Relaxed surfaces of CsAgHfTeSe2 (Cmcm)

Miller indices refer to the conventional cell with roughly a = 4.0 Å, b = 16.5 Å, c = 10.8 Å. A slab's termination, or an adsorbate's site, needn't be the most stable one. Unless it was free, the lattice is the bulk crystal's, which may come from another functional.

A (113) slab (8 Ag, 8 Cs, 8 Hf, 16 Se and 8 Te atoms), relaxed in r2SCAN+rVV10 with the first 22 atoms held:
48
Lattice="8.4591 0 0 2.8397 15.9596 0 0 0 27.8454" pbc="T T F"
Te 3.039 14.772 11.694
Hf 9.406 10.276 12.167
Te 7.314 5.779 12.641
Ag 9.2 13.676 12.718
Se 1.286 2.259 12.755
Hf 7.513 0.875 13.494
Cs 3.789 4.901 13.46
Se 2.232 8.266 13.491
Se 7.173 9.444 13.497
Cs 5.616 12.809 13.528
Se 8.12 15.451 14.233
Ag 8.665 4.034 14.27
Te 10.551 11.931 14.348
Hf 8.459 7.434 14.821
Te 6.367 2.938 15.294
Ag 8.254 10.834 15.372
Se 3.179 15.377 15.409
Cs 2.843 2.059 16.114
Se 1.286 5.424 16.145
Hf 9.406 13.993 16.148
Se 6.227 6.602 16.151
Cs 4.67 9.967 16.182
Se 9.579 14.476 7.941
Se 0.799 3.973 9.154
Cs 6.31 15.671 9.548
Ag 7.139 0.246 9.792
Te 8.845 8.866 9.814
Hf 10.089 13.104 9.956
Ag 8.744 6.265 10.242
Cs 5.069 8.348 10.504
Se 3.095 11.199 10.621
Se 7.898 12.306 10.957
Hf 8.133 3.535 11.255
Se 6.094 1.992 11.411
Se 7.095 12.62 16.786
Ag 7.574 1.12 17.068
Te 9.457 8.868 17.222
Hf 7.618 4.621 17.362
Se 2.303 12.713 18.111
Te 8.248 15.785 18.25
Hf 8.699 11.29 18.269
Se 8.911 2.795 18.591
Cs 4.42 15.294 19.197
Ag 7.628 8.525 19.296
Cs 2.702 5.823 19.524
Te 7.005 5.942 19.786
Ag 8.111 13.628 19.857
Se 7.631 11.098 20.492
